Relaxed structures from a DFT study of gaseous MoBr(CO)3; name: bromotricarbonylmolybdenum

They can include metastable forms and fragments. An ion may have rearranged or come apart. Learned potentials proposed many of the starting structures.

The neutral form of MoBr(CO)3 (1 Br, 3 C, 1 Mo and 3 O atoms, doublet), relaxed in ωB97X-D3(BJ):
8
pbc="F F F"
Mo 0.195 -0.826 -0.366
Br 1.574 -2.209 -1.817
C 0.787 1.01 -0.426
O 1.133 2.101 -0.454
C 0.212 -0.46 1.583
O 0.266 -0.227 2.698
C -1.582 0.042 -0.541
O -2.586 0.568 -0.678

The cation of MoBr(CO)3 (1 Br, 3 C, 1 Mo and 3 O atoms, charge +1, triplet), relaxed in ωB97X-D3(BJ):
8
pbc="F F F"
Mo 0.033 -0.726 -0.523
Br 1.827 -2.185 -0.94
C 0.983 1.032 -0.703
O 1.554 1.999 -0.79
C 0.195 -0.564 1.47
O 0.328 -0.48 2.585
C -1.956 0.22 -0.546
O -2.965 0.704 -0.553

The anion of MoBr(CO)3 (1 Br, 3 C, 1 Mo and 3 O atoms, charge -1, singlet), relaxed in ωB97X-D3(BJ):
8
pbc="F F F"
Mo 0.356 -0.652 -0.454
Br 1.398 -2.554 -1.778
C 0.832 1.189 -0.407
O 1.115 2.32 -0.37
C 0.177 -0.446 1.429
O 0.059 -0.308 2.581
C -1.425 0.017 -0.492
O -2.513 0.435 -0.508
